Relaxed structures: amorphous SiO2/HfO2 with an oxide layer of 50% Li and 50% Te

Each slab has the added oxide between SiO2 below and HfO2 above. Learned potentials melted, quenched and relaxed it. DFT then relaxed only its middle, for up to 12 steps.

A slab (Hf24Li4O106Si24Te4), relaxed in r2SCAN:
162
Lattice="10.5 0 0 0 10.5 0 0 0 29" pbc="T T F"
O 2.996 5.014 5.134
O 5.366 3.873 5.535
O 5.246 6.572 5.475
Si 4.455 5.193 5.837
O 0.257 4.085 6.099
O 7.318 8.254 6.07
Si 1.819 4.564 6.202
O 7.016 1.911 6.274
O 10.146 8.079 6.424
Si 5.887 7.631 6.56
O 3.101 0.407 6.655
O 2.465 3.141 6.723
Si 5.922 2.995 6.795
O 4.772 8.794 6.813
O 1.563 6.036 6.865
Si 8.675 8.676 6.907
O 8.685 10.321 6.956
O 2.119 8.527 7.241
Si 8.118 1.306 7.308
Si 0.922 7.451 7.304
Si 3.167 1.871 7.403
O 9.255 2.443 7.419
Si 3.418 9.474 7.388
O 4.248 5.209 7.495
O 4.739 2.2 7.551
Si 10.026 3.853 7.552
O 6.521 4.073 7.886
O 6.17 6.789 7.933
O 9.201 5.213 7.952
O 8.483 7.932 8.333
Si 5.619 5.339 8.405
O 7.323 1.287 8.722
O 0.644 3.569 8.706
O 0.328 7.123 8.798
O 2.486 1.594 8.859
Si 9.276 6.598 8.851
O 3.622 9.763 8.991
O 0.151 9.734 9.447
Si 3.125 0.508 9.909
O 5.726 5.569 10.022
O 8.326 6.315 10.143
Si 7.956 1.503 10.228
O 9.287 2.475 10.335
Si 0.13 3.478 10.272
O 6.537 8.206 10.551
O 4.309 1.283 10.68
O 10.39 5.065 10.657
Si 6.828 6.604 10.668
O 8.191 10.468 10.831
O 2.217 10.373 11.127
O 6.773 2.125 11.151
Te 0.511 9.476 11.167
O 0.983 7.532 11.33
O 1.185 3.011 11.402
Si 7.144 9.386 11.498
Si 5.477 1.332 11.773
Si 0.292 6.141 11.829
O 5.927 10.28 12.053
O 3.531 4.177 12.188
O 6.88 6.248 12.276
Si 2.058 3.882 12.547
Li 5.175 4.725 12.681
O 9.509 6.52 12.725
O 7.924 8.606 12.711
O 1.219 5.303 12.852
O 5.077 1.975 13.167
Si 8.046 7.022 13.171
O 1.764 3.091 13.979
O 5.488 4.283 14.495
Si 5.4 2.713 14.611
O 7.934 6.793 14.737
Te 0.478 1.911 14.761
Li 1.009 6.197 14.822
Te 6.892 0.052 15.12
O 6.85 2.001 15.097
Li 4.182 5.529 15.206
O 2.599 6.793 15.235
O 1.743 0.675 15.258
O 4.283 2.155 15.641
O 8.553 10.281 15.806
Te 8.581 5.484 16.199
O 0.184 2.87 16.317
O 10.202 6.464 16.356
O 3.296 9.189 16.424
Hf 3.373 0.661 16.543
Si 3.228 7.559 16.474
O 5.659 10.296 16.526
O 4.667 6.741 16.639
Li 8.781 8.623 16.788
O 7.55 6.582 17.245
O 2.078 1.488 17.916
O 2.356 7.363 17.903
O 6.891 4.374 18.238
O 9.544 4.688 18.152
O 7.513 8.858 18.152
O 1.588 4.602 18.274
Hf 5.653 6.173 18.301
O 4.469 1.085 18.357
O 7.032 1.271 18.358
Hf 0.525 2.842 18.42
O 4.406 4.484 18.396
O 10.2 8.435 18.412
O 10.084 0.793 18.53
Hf 0.515 6.335 18.482
O 4.924 8.13 18.715
Hf 5.89 9.924 18.661
Hf 5.735 2.832 18.806
Si 0.182 9.857 19.071
O 1.739 9.818 19.546
Hf 3.007 1.139 19.813
Hf 2.96 4.63 19.834
Hf 8.243 4.655 19.78
Hf 3.212 8.016 19.792
Hf 8.269 8.121 19.809
Hf 8.315 1.159 19.864
O 7.097 6.448 19.873
O 1.81 2.814 20.055
O 9.629 2.898 20.079
O 1.813 6.415 20.094
O 9.638 6.388 20.138
O 4.345 6.273 20.241
O 4.346 2.792 20.319
O 7.106 2.897 20.279
O 4.239 9.926 20.298
O 7.112 9.951 20.303
O 9.665 9.826 20.369
O 8.478 8.118 21.947
O 3.213 1.129 21.961
O 8.464 1.13 21.951
O 3.215 4.608 21.96
O 8.465 4.607 21.952
O 3.227 8.118 21.956
O 0.505 8.117 22.148
O 5.753 8.117 22.144
O 0.494 1.12 22.157
O 5.742 1.12 22.156
O 0.495 4.613 22.158
O 5.743 4.613 22.156
Hf 4.626 2.867 22.447
Hf 9.878 2.866 22.441
Hf 4.638 6.366 22.438
Hf 9.891 6.364 22.434
Hf 4.638 9.867 22.44
Hf 9.89 9.867 22.432
Hf 1.968 1.118 23.548
Hf 7.221 1.119 23.539
Hf 1.97 4.613 23.547
Hf 7.221 4.613 23.54
Hf 1.976 8.115 23.541
Hf 7.228 8.116 23.532
O 3.264 2.869 23.929
O 8.515 2.868 23.92
O 3.272 6.365 23.911
O 8.523 6.365 23.902
O 3.272 9.869 23.912
O 8.523 9.87 23.901
O 0.82 2.866 23.97
O 6.073 2.868 23.969
O 0.831 6.369 23.965
O 6.083 6.371 23.96
O 0.83 9.863 23.963
O 6.084 9.864 23.962

A slab (Hf24Li4O106Si24Te4), relaxed in r2SCAN:
162
Lattice="10.5 0 0 0 10.5 0 0 0 29" pbc="T T F"
O 10.183 8.895 5.358
O 0.717 1.18 5.581
O 9.416 6.224 5.629
O 10.373 3.712 5.707
O 7.665 4.291 5.979
O 4.187 0.811 6.076
O 5.076 3.48 6.121
Si 9.2 7.764 6.124
Si 0.645 10.102 6.053
O 7.568 8.087 6.178
O 2.205 9.547 6.209
O 2.51 2.918 6.258
Si 9.216 4.729 6.283
Si 0.905 2.618 6.384
O 4.89 8.663 6.531
Si 3.995 2.358 6.65
Si 6.223 4.49 6.727
O 5.842 6.102 6.688
Si 3.746 9.859 6.75
Si 6.169 7.696 6.987
O 10.27 10.38 7.386
O 9.73 7.758 7.659
O 9.373 4.705 7.913
O 0.59 2.769 8.004
O 4.166 2.169 8.27
O 6.368 3.982 8.255
Si 9.988 9.17 8.4
O 3.679 10.112 8.37
O 6.127 0.39 8.552
O 6.428 7.874 8.61
Si 10.389 3.931 8.926
Si 4.596 0.791 9.033
O 0.977 9.071 9.021
O 1.002 5.064 9.146
O 8.571 9.499 9.077
Si 7.497 0.178 9.431
O 8.385 1.526 9.439
O 2.741 7.006 9.474
Si 6.268 4.301 9.818
O 6.949 5.729 10.043
Si 6.554 7.274 10.129
Si 1.856 8.259 10.072
Si 1.769 5.907 10.227
O 9.721 3.549 10.312
O 4.722 4.28 10.278
O 4.636 1.062 10.628
Si 8.516 2.538 10.696
O 7.083 3.28 10.773
O 2.692 9.317 10.921
O 0.919 7.153 10.966
O 5.164 7.451 10.961
O 7.088 10.334 10.973
O 7.745 7.86 11.083
O 2.34 4.843 11.274
Si 3.833 4.307 11.625
O 9.556 9.562 11.824
Si 7.937 9.273 11.87
O 8.947 1.822 12.046
Si 4.602 1.465 12.244
O 3.704 2.845 12.269
Li 9.914 6.853 12.403
Si 4.807 7.014 12.504
Si 2.915 9.419 12.519
O 4.388 5.454 12.603
O 3.774 0.215 12.903
O 3.623 8.034 13.008
O 5.858 1.721 13.206
O 1.467 9.543 13.182
Si 10.356 9.57 13.264
O 10.033 5.296 13.354
O 6.111 7.107 13.389
O 7.424 9.34 13.411
Si 9.589 1.906 13.535
O 0.491 2.715 13.553
O 9.892 8.18 13.884
O 9.945 0.408 14.042
Te 0.992 4.528 14.116
O 8.476 2.509 14.5
Te 6.74 8.216 14.877
Hf 6.533 2.372 15.084
O 1.112 6.603 15.104
O 7.863 6.739 15.125
O 4.673 3.276 15.437
O 3.919 6.19 15.446
Hf 9.701 7.452 15.743
O 0.301 4.199 15.865
Li 9.088 3.418 15.975
Te 2.635 7.343 15.979
Li 5.309 5.113 16.056
O 8.189 8.973 16.149
O 7.131 3.998 16.178
Te 3.248 2.296 16.275
O 6.769 0.946 16.367
O 0.315 8.756 16.69
O 2.514 3.619 17.447
O 9.483 6.19 17.544
O 2.044 1.069 17.631
O 4.492 1.756 17.595
O 6.175 6.271 17.611
O 2.027 6.357 17.558
Hf 7.558 10.166 17.744
O 9.501 0.564 17.855
O 9.355 3.573 17.917
Hf 0.674 4.626 17.909
Hf 7.641 4.899 17.866
Hf 0.866 10.011 18.132
O 5.769 9.216 18.203
O 2.704 8.969 18.271
Li 4.145 10.176 18.296
O 8.062 8.567 18.982
O 7.026 3.519 19.082
Hf 6.051 7.462 19.157
Hf 9.462 2 19.26
Hf 2.535 2.21 19.348
Hf 2.32 7.375 19.337
Hf 5.577 2.234 19.373
O 0.774 3.268 19.386
Hf 9.46 7.273 19.372
O 0.505 8.548 19.526
O 7.559 0.926 19.574
O 4.085 3.415 19.73
O 0.67 5.936 19.688
O 4.189 6.73 19.665
O 0.634 0.799 19.825
O 7.718 6.094 19.757
O 4.055 0.753 19.869
O 2.378 1.974 21.432
O 5.877 1.972 21.432
O 9.383 1.977 21.433
O 2.376 7.224 21.43
O 5.88 7.221 21.428
O 9.388 7.226 21.431
O 2.374 4.697 21.628
O 5.876 4.694 21.625
O 9.378 4.697 21.625
O 2.379 9.947 21.631
O 5.878 9.944 21.625
O 9.38 9.947 21.63
Hf 0.629 0.562 21.918
Hf 4.127 0.56 21.917
Hf 7.627 0.559 21.917
Hf 0.626 5.814 21.914
Hf 4.125 5.809 21.91
Hf 7.626 5.809 21.913
Hf 2.373 3.224 23.017
Hf 5.874 3.223 23.017
Hf 9.377 3.226 23.017
Hf 2.378 8.473 23.017
Hf 5.878 8.47 23.015
Hf 9.38 8.475 23.019
O 0.627 1.932 23.39
O 4.125 1.927 23.39
O 7.623 1.928 23.388
O 0.623 4.374 23.444
O 4.126 4.369 23.438
O 7.625 4.37 23.439
O 0.627 7.18 23.391
O 4.129 7.176 23.384
O 7.628 7.178 23.384
O 0.629 9.623 23.447
O 4.129 9.617 23.442
O 7.626 9.619 23.443

A slab (Hf24Li4O106Si24Te4), relaxed in r2SCAN:
162
Lattice="10.5 0 0 0 10.5 0 0 0 29" pbc="T T F"
O 1.71 0.561 5.303
O 2.025 3.406 5.43
O 8.828 3.955 5.742
O 2.77 6.049 5.693
O 9.518 6.581 5.683
O 4.935 7.755 5.806
O 2.35 8.626 5.811
O 10.242 9.147 5.777
Si 1.447 2 6.024
O 10.325 1.927 6.146
Si 1.227 9.735 6.146
O 7.623 1.511 6.251
Si 3.375 7.465 6.261
Si 2.111 4.739 6.407
O 7.717 8.217 6.357
Si 8.882 2.516 6.518
Si 9.522 5.212 6.525
Si 9.323 7.994 6.465
Si 6.15 8.318 6.777
O 0.576 4.932 6.905
O 5.924 9.937 6.87
Si 6.875 0.625 7.418
O 2.175 1.933 7.481
O 3.033 4.495 7.702
O 1.116 10.161 7.736
O 8.635 5.38 7.893
O 3.365 7.484 7.886
O 9.944 7.774 7.971
O 8.842 2.826 8.116
O 5.944 7.46 8.157
O 8.086 10.448 8.263
O 5.98 1.523 8.41
Si 1.67 0.915 8.633
Si 8.258 4.146 8.868
Si 4.543 7.228 8.976
O 6.67 3.954 9.091
Si 3.338 4.434 9.262
Si 5.772 2.676 9.505
O 4.244 3.139 9.529
Si 10.328 8.035 9.505
O 2.841 0.346 9.595
O 0.767 1.828 9.648
O 4.193 5.77 9.685
O 9.812 9.511 9.941
Si 8.332 10.147 9.863
O 1.369 7.985 10.056
O 4.501 8.357 10.104
O 2.018 4.181 10.18
O 9.034 4.242 10.252
O 9.597 6.903 10.41
O 7.29 9.071 10.459
O 8.312 0.974 10.803
Si 1.38 2.814 10.812
O 6.773 6.398 10.86
O 6.082 2.233 11.027
Si 2.787 0.432 11.227
Li 5.406 5.402 11.445
Si 7.019 7.807 11.483
O 2.515 1.974 11.634
Si 1.606 8.365 11.645
Si 4.4 8.707 11.682
Si 9.341 3.963 11.786
O 1.573 9.991 11.779
O 4.158 10.311 11.804
Si 7.36 1.734 11.896
O 0.239 3.181 11.871
Si 9.597 6.889 12.033
O 3.067 7.898 12.175
O 5.743 8.265 12.421
O 8.148 3.092 12.451
O 0.427 7.683 12.509
O 8.319 7.757 12.532
O 9.481 5.366 12.607
O 6.979 0.867 13.165
O 5.331 4.908 13.231
Li 7.107 4.684 14.005
Te 8.839 9.888 14.212
Te 4.337 4.016 14.499
O 7.171 9.193 14.745
O 4.568 0.12 15.001
O 5.852 2.935 14.964
O 0.513 3.452 14.95
O 0.611 6.444 14.968
Hf 6.376 0.995 15.212
O 8.041 5.834 15.292
O 8.508 0.857 15.399
O 9.857 8.948 15.457
O 2.174 9.103 15.466
Hf 9.92 5.068 15.636
O 4.495 5.262 15.859
O 4.839 7.972 15.929
Hf 6.854 7.413 15.985
Te 0.509 2.057 16.302
Te 3.784 9.509 16.314
Hf 0.771 7.812 16.404
O 9.783 3.288 17.114
O 6.426 0.969 17.197
Li 8.28 10.45 17.25
O 2.031 2.551 17.308
O 10.399 6.029 17.272
O 7.454 8.625 17.296
O 2.658 7.497 17.57
O 6.253 6.497 17.717
Hf 4.287 6.161 17.756
O 10.182 8.351 18.117
O 9.851 0.883 18.15
O 3.841 4.537 18.611
Hf 6.648 8.161 19.146
O 5.087 9.601 19.071
Hf 6.214 0.815 19.191
Hf 9.77 2.87 19.223
O 8.763 4.601 19.221
Hf 10.04 6.132 19.223
Hf 2.531 3.214 19.274
O 0.9 4.422 19.313
O 1.543 9.905 19.311
Hf 2.811 8.486 19.421
Hf 10.033 9.819 19.387
O 7.822 9.886 19.449
O 4.59 7.15 19.633
O 4.617 1.893 19.766
O 7.946 2.044 19.793
Li 7.07 4.03 19.846
O 8.258 7.119 19.837
O 1.042 1.938 19.884
O 1.292 7.158 19.88
O 2.891 3.219 21.442
O 6.392 3.226 21.448
O 9.885 3.223 21.437
O 2.9 8.468 21.438
O 6.407 8.474 21.442
O 9.89 8.469 21.433
O 2.898 0.692 21.63
O 6.396 0.696 21.637
O 9.893 0.695 21.627
O 2.897 5.94 21.638
O 6.396 5.947 21.645
O 9.895 5.941 21.634
Hf 1.144 1.808 21.916
Hf 4.647 1.811 21.928
Hf 8.144 1.815 21.922
Hf 1.145 7.054 21.92
Hf 4.647 7.059 21.927
Hf 8.149 7.062 21.924
Hf 2.892 4.469 23.03
Hf 6.393 4.476 23.034
Hf 9.892 4.47 23.026
Hf 2.898 9.721 23.02
Hf 6.402 9.724 23.026
Hf 9.896 9.723 23.016
O 1.147 0.368 23.441
O 8.149 0.374 23.448
O 1.137 3.174 23.391
O 4.639 3.177 23.404
O 8.145 3.181 23.4
O 1.146 8.426 23.386
O 4.652 8.427 23.397
O 8.156 8.43 23.399
O 4.646 0.368 23.45
O 1.143 5.617 23.454
O 4.64 5.62 23.458
O 8.146 5.624 23.455

A slab (Hf24Li4O106Si24Te4), relaxed in r2SCAN:
162
Lattice="10.5 0 0 0 10.5 0 0 0 29" pbc="T T F"
O 8.546 9.016 5.286
O 9.991 1.163 5.483
O 8.214 6.169 5.516
O 1.482 3.083 5.912
O 9.409 3.753 5.929
Si 7.879 7.685 6.05
Si 9.007 10.452 6.038
O 6.736 4.058 6.112
O 2.165 5.665 6.195
O 6.249 7.796 6.205
O 7.59 0.715 6.255
Si 10.462 2.546 6.272
Si 8.198 4.75 6.359
O 4.088 3.887 6.532
O 3.49 7.952 6.499
Si 2.477 4.132 6.68
O 5.176 10.099 6.721
Si 4.969 8.501 6.943
Si 2.273 7.023 7.093
O 0.841 7.789 7.143
Si 5.566 3.624 7.161
Si 6.334 0.602 7.273
O 9.816 9.944 7.363
O 5.664 2.043 7.473
O 8.616 7.689 7.488
O 10.492 2.224 7.855
Si 10.016 8.405 7.864
O 8.33 4.993 7.976
O 2.137 4.033 8.265
O 4.992 8.235 8.532
O 6.987 0.029 8.638
O 5.89 4.426 8.559
O 2.608 6.528 8.618
Si 7.31 4.896 9.24
O 1.156 0.297 9.299
Si 0.192 1.614 9.297
Si 3.675 7.579 9.401
O 10.188 8.231 9.431
O 0.035 5.323 9.518
Si 1.189 4.313 9.615
O 9.223 1.178 9.789
Si 7.833 0.411 9.978
O 2.719 8.772 9.953
O 7.833 3.647 10.145
O 0.867 2.761 10.182
O 7.244 6.182 10.211
Si 1.756 9.929 10.514
O 4.32 6.74 10.622
O 8.247 9.54 10.73
Li 4.376 4.352 10.768
Si 9.591 8.64 10.841
O 6.963 1.292 11.023
O 2.157 4.762 10.987
O 2.701 0.414 11.384
Si 7.181 2.871 11.414
O 0.414 9.458 11.427
Si 7.613 6.623 11.731
O 5.82 3.561 11.796
O 9.005 7.462 11.783
Si 4.655 6.95 12.215
Si 1.32 5.173 12.326
O 6.258 7.314 12.312
O 10.351 4.534 12.398
O 3.418 2.722 12.536
O 1.297 6.781 12.642
Si 2.721 1.282 12.728
O 8.257 2.93 12.707
O 4.406 5.404 12.793
O 7.851 5.421 12.808
O 3.811 8.056 12.963
Li 0.03 10.194 13.148
Si 8.997 4.305 13.208
Li 6.132 4.472 13.387
O 1.302 1.245 13.474
Si 3.643 4.068 13.465
O 2.126 4.602 13.669
O 3.631 0.406 13.85
Te 5.502 10.403 13.827
O 1.33 9.123 14.031
Te 2.043 7.441 14.311
O 4.587 3.737 14.705
O 9.222 4.419 14.804
O 5.997 1.346 14.894
O 9.753 10.406 14.897
O 5.513 9.107 15.145
Hf 1.601 0.335 15.294
O 0.532 6.766 15.389
Te 8.967 1.385 15.72
O 2.732 1.876 15.922
O 0.259 1.687 16.296
Hf 4.713 2.458 16.325
O 2.61 9.294 16.261
Hf 9.937 5.455 16.393
Hf 4.61 8.905 16.949
O 4.684 0.522 17.222
O 8.272 0.61 17.271
O 8.541 6.706 17.302
O 5.84 3.85 17.355
O 0.741 4.327 17.384
O 8.54 4.081 17.549
O 5.71 7.159 17.537
O 3.384 3.541 17.587
Hf 1.676 2.438 17.739
O 3.158 7.46 17.742
Hf 6.834 5.509 17.954
O 2.062 0.421 18.085
Li 1.858 5.764 18.215
Hf 1.589 8.835 18.151
O 0.462 7.06 18.509
O 10.195 9.471 18.602
O 10.397 1.99 18.886
O 4.878 9.172 18.962
Hf 9.147 7.557 19.119
Hf 8.915 0.386 19.176
Hf 3.905 0.506 19.216
Te 9.446 3.666 19.232
Hf 4.33 3.759 19.349
Hf 4.306 7.119 19.357
O 5.183 2.007 19.46
O 5.502 5.468 19.499
O 2.63 2.337 19.697
O 8.084 2.344 19.715
O 2.919 5.627 19.74
O 8.056 5.821 19.672
O 7.937 9.183 19.718
O 2.537 9.097 19.815
O 3.881 0.43 21.383
O 9.133 0.432 21.392
O 3.88 3.934 21.385
O 9.13 3.935 21.392
O 3.882 7.432 21.383
O 9.133 7.431 21.391
O 1.354 0.437 21.583
O 6.606 0.439 21.583
O 1.352 3.937 21.58
O 6.605 3.938 21.583
O 1.355 7.436 21.582
O 6.606 7.438 21.585
Hf 2.468 2.188 21.868
Hf 7.72 2.188 21.875
Hf 2.469 5.686 21.868
Hf 7.721 5.687 21.877
Hf 2.47 9.186 21.868
Hf 7.721 9.188 21.876
Hf 5.133 0.436 22.968
Hf 10.385 0.436 22.975
Hf 5.133 3.936 22.969
Hf 10.385 3.936 22.974
Hf 5.133 7.436 22.97
Hf 10.385 7.436 22.974
O 3.838 2.185 23.338
O 9.09 2.188 23.348
O 3.84 5.688 23.34
O 3.84 9.184 23.341
O 9.092 9.184 23.349
O 1.031 2.188 23.396
O 6.279 2.187 23.396
O 1.033 5.685 23.395
O 6.28 5.686 23.397
O 9.091 5.688 23.35
O 1.032 9.188 23.395
O 6.28 9.189 23.396

A slab (Hf24Li4O106Si24Te4), relaxed in r2SCAN:
162
Lattice="10.5 0 0 0 10.5 0 0 0 29" pbc="T T F"
O 1.194 2.421 5.311
O 9.444 0.815 5.67
O 3.773 2.955 5.736
O 1.853 4.984 5.693
O 1.628 7.661 5.788
O 5.391 8.342 5.945
Si 2.246 3.444 6.028
O 3.962 6.274 6.015
O 7.312 9.922 5.969
O 5.031 0.62 6.085
Si 0.433 1.247 6.132
O 1.341 10.381 6.089
O 9.752 8.802 6.259
Si 2.404 6.354 6.383
O 6.418 5.698 6.516
Si 0.856 8.887 6.527
Si 8.786 10.09 6.522
Si 4.861 2.137 6.643
Si 5.823 9.786 6.558
O 6.269 3.005 6.655
Si 5.295 6.881 6.658
Si 6.443 4.4 7.508
O 0.125 1.775 7.636
O 2.088 3.343 7.627
O 2.34 6.485 8.013
O 1.108 8.76 8.124
O 8.699 10.322 8.137
O 4.353 1.982 8.194
O 5.719 9.681 8.187
O 5.27 7.155 8.26
O 5.158 4.375 8.503
O 7.704 4.504 8.539
Si 0.986 2.712 8.616
Si 1.553 7.498 9.026
Si 5.941 8.342 9.116
O 0.121 3.906 9.263
Si 4.594 3.031 9.402
O 7.541 8.289 9.357
Li 4.039 5.672 9.548
O 0.343 6.606 9.583
Si 8.309 9.73 9.564
O 1.523 1.661 9.68
O 3.314 3.671 10.113
Si 7.845 4.422 10.193
O 2.512 7.997 10.21
O 7.343 0.308 10.286
Si 0.168 5.158 10.303
O 9.636 9.469 10.418
O 5.54 2.285 10.509
O 5.217 8.57 10.515
O 8.009 2.867 10.649
O 6.516 5.086 10.822
O 9.131 5.191 10.816
Si 6.977 1.685 11.057
O 2.687 0.014 11.232
Si 1.69 1.295 11.224
O 1.375 4.961 11.354
O 4.032 5.375 11.549
Si 2.439 8.947 11.54
Si 2.793 4.178 11.748
O 0.275 0.853 11.898
Si 10.128 9.859 11.911
O 2.282 2.548 12.013
Si 5.566 5.438 12.135
Si 5.255 8.417 12.149
O 0.909 8.842 12.132
O 5.869 6.986 12.448
O 3.653 8.505 12.519
O 7.124 1.322 12.645
O 6.152 9.508 12.898
O 8.862 9.791 12.894
O 2.972 4.307 13.444
O 5.877 4.52 13.381
Si 7.419 10.38 13.47
Te 7.883 3.999 14.202
Te 2.895 2.743 14.554
O 8.613 5.665 14.772
Te 1.607 8.513 14.926
O 7.513 10.459 15.059
O 6.415 7.269 15.175
O 1.286 3.068 15.412
O 9.097 3.073 15.42
O 0.777 10.086 15.393
O 6.687 3.746 15.646
Li 4.999 4.741 15.58
Li 10.404 4.626 15.732
O 3.333 8.921 15.694
Li 0.007 1.456 15.801
O 3.438 6.188 16.014
O 0.885 7.173 16.05
O 3.742 3.383 16.078
Hf 4.8 7.565 16.224
Hf 7.792 6.586 16.449
O 8.726 8.302 17.08
Hf 7.775 10.151 17.118
O 9.03 1.281 17.159
Hf 7.921 2.971 17.174
O 5.978 5.867 17.247
O 6.04 8.975 17.311
O 0.822 4.924 17.437
O 8.607 4.946 17.399
O 6.505 1.419 17.484
O 0.992 1.583 17.545
Hf 2.147 6.579 17.625
Hf 2.147 3.316 17.679
O 1.431 8.628 18.039
Te 2.339 10.399 18
O 3.948 7.453 18.247
O 3.466 1.975 18.407
O 3.288 4.879 18.47
Hf 10.111 1.457 19.031
O 8.935 3.113 19.042
Hf 5.173 5.233 18.981
Hf 10.061 8.327 19.025
O 9.095 10.109 18.96
Hf 5.25 1.48 19.056
Hf 9.999 4.982 19.053
Hf 5.296 8.632 19.156
O 3.883 10.129 19.177
O 6.019 3.409 19.337
O 9.01 6.727 19.262
O 1.012 3.304 19.508
O 1.043 6.63 19.475
O 1.2 0.065 19.559
O 6.192 6.859 19.645
O 6.4 10.327 19.602
O 5.118 1.565 21.199
O 10.368 1.566 21.198
O 5.117 5.068 21.198
O 10.367 5.068 21.197
O 5.117 8.565 21.197
O 10.367 8.568 21.196
O 2.396 1.559 21.394
O 7.646 1.56 21.395
O 2.396 5.057 21.393
O 7.646 5.058 21.396
O 2.396 8.559 21.393
O 7.646 8.559 21.393
Hf 1.283 3.309 21.682
Hf 6.533 3.31 21.683
Hf 1.284 6.809 21.68
Hf 6.533 6.809 21.682
Hf 1.282 10.309 21.682
Hf 6.533 10.308 21.681
Hf 3.869 1.558 22.784
Hf 9.12 1.559 22.783
Hf 3.868 5.058 22.783
Hf 9.119 5.059 22.782
Hf 3.869 8.557 22.782
Hf 9.119 8.559 22.782
O 2.723 3.308 23.208
O 5.164 3.313 23.155
O 7.974 3.309 23.21
O 10.415 3.314 23.152
O 2.723 6.807 23.206
O 5.164 6.813 23.155
O 7.974 6.809 23.207
O 10.415 6.814 23.153
O 2.724 10.308 23.208
O 5.164 10.31 23.154
O 7.974 10.309 23.206
O 10.415 10.314 23.155

A slab (Hf24Li4O106Si24Te4), relaxed in r2SCAN:
162
Lattice="10.5 0 0 0 10.5 0 0 0 29" pbc="T T F"
O 4.05 3.231 5.346
O 6.595 4.036 5.419
O 1.349 4.02 5.599
O 7.47 6.649 5.609
O 6.12 1.372 5.756
O 3.249 5.728 5.829
O 5.039 7.69 5.764
Si 5.555 2.891 5.931
O 9.084 4.483 6.018
O 6.96 9.418 5.966
Si 2.902 4.169 6.079
Si 7.578 5.099 6.183
Si 6.583 7.89 6.246
O 8.576 0.774 6.438
Si 0.034 3.964 6.583
Si 3.808 7.034 6.593
Si 7.029 0.372 6.692
O 2.605 8.134 6.703
O 0.534 10.145 6.935
O 0.008 2.388 6.971
Si 9.966 0.881 7.248
O 5.448 2.96 7.537
Si 1.488 8.949 7.589
O 2.979 3.756 7.67
O 6.995 5.216 7.719
O 0.316 5.029 7.775
O 6.71 7.757 7.87
O 4.504 6.445 7.967
O 0.514 7.755 8.145
O 6.599 0.377 8.316
Si 6.077 6.374 8.437
Si 4.164 3.02 8.494
O 2.411 9.719 8.675
O 9.461 0.794 8.777
Si 0.559 6.25 8.786
O 3.743 1.508 8.903
Si 2.551 0.634 9.501
O 1.241 1.561 9.513
O 2.01 6.193 9.558
Si 6.299 10.389 9.846
O 4.768 3.593 9.894
O 9.878 6.149 9.881
Si 10.226 1.445 10.035
O 6.124 6.274 10.042
O 4.943 9.538 10.277
O 9.712 2.938 10.377
O 7.512 9.418 10.368
O 6.216 1.301 10.622
O 7.215 3.665 10.897
Si 5.797 2.838 10.954
Si 2.383 6.844 11.008
O 2.577 8.432 11.041
O 2.891 0.408 11.062
O 10.048 0.507 11.343
Si 3.711 9.558 11.381
Si 8.679 3.461 11.514
Si 9.925 6.28 11.494
O 3.893 6.395 11.49
Si 5.565 6.482 11.555
Si 7.757 8.647 11.79
O 1.027 6.47 11.9
O 9.006 7.578 11.866
O 9.292 4.878 12.099
O 6.391 7.791 12.119
O 5.101 2.815 12.386
O 8.573 2.226 12.621
O 5.837 5.289 12.618
Si 9.158 0.681 12.698
O 8.142 9.906 12.794
O 4.146 9.464 12.916
Te 4.25 4.369 13.432
O 10.125 0.727 14.002
O 1.941 9.729 14.33
Si 3.639 9.735 14.462
O 4.323 5.903 14.626
O 5.205 3.371 14.831
Li 2.634 6.873 14.927
O 4.111 0.662 14.967
Te 7.102 3.664 15.021
O 1.054 5.821 14.957
O 2.732 3.552 15.17
Te 0.883 3.973 15.171
O 3.904 8.417 15.353
Te 0.589 10.454 15.446
O 7.502 2.124 15.916
O 1.382 1.492 15.998
O 6.697 8.317 16.044
Hf 5.25 7.026 16.101
O 6.773 5.14 16.188
Hf 3.8 2.036 16.416
Li 10.325 6.467 16.517
O 0.541 4.218 16.997
O 5.407 2.72 17.442
O 3.728 6.577 17.554
O 3.407 0.559 17.693
O 8.597 0.006 17.78
O 8.79 6.879 17.763
O 1.029 6.957 17.843
O 6.04 10.487 17.767
O 2.999 3.402 17.908
O 8.318 3.511 17.999
O 6.171 6.958 17.998
Hf 7.219 8.833 17.979
Hf 7.171 1.647 18.082
Hf 2.09 5.268 18.181
Hf 7.414 5.327 18.265
Li 2.039 8.486 18.423
Li 2.096 1.702 18.598
O 0.355 1.735 19.051
Hf 10.05 7.11 19.335
O 0.489 8.977 19.252
Hf 4.567 10.497 19.323
Hf 9.805 0.02 19.418
Hf 4.535 3.298 19.367
Hf 9.814 3.411 19.402
O 5.787 4.951 19.378
Hf 4.652 7.018 19.415
O 0.553 5.054 19.483
O 5.801 8.773 19.507
O 5.827 1.704 19.65
O 3.337 8.648 19.75
O 8.441 1.717 19.849
O 3.262 5.289 19.839
O 8.515 8.675 19.768
O 8.571 5.3 19.887
O 3.301 1.695 19.965
O 4.43 3.461 21.505
O 9.679 3.463 21.5
O 4.427 6.959 21.498
O 9.677 6.961 21.493
O 4.432 10.465 21.504
O 9.681 10.466 21.497
O 1.899 3.462 21.699
O 7.148 3.46 21.697
O 1.896 6.962 21.688
O 7.147 6.961 21.687
O 1.902 10.464 21.698
O 7.149 10.46 21.695
Hf 3.016 1.714 21.989
Hf 8.265 1.711 21.982
Hf 3.013 5.214 21.982
Hf 8.263 5.211 21.976
Hf 3.013 8.711 21.98
Hf 8.263 8.711 21.974
Hf 0.424 3.462 23.088
Hf 5.677 3.46 23.09
Hf 0.424 6.961 23.08
Hf 5.676 6.959 23.082
Hf 0.427 10.461 23.085
Hf 5.678 10.459 23.089
O 9.628 8.712 23.45
O 1.57 1.712 23.512
O 4.379 1.714 23.468
O 6.822 1.708 23.509
O 9.628 1.714 23.459
O 1.569 5.215 23.506
O 4.378 5.215 23.46
O 6.821 5.212 23.504
O 9.626 5.217 23.456
O 1.571 8.709 23.505
O 4.379 8.71 23.455
O 6.823 8.707 23.505
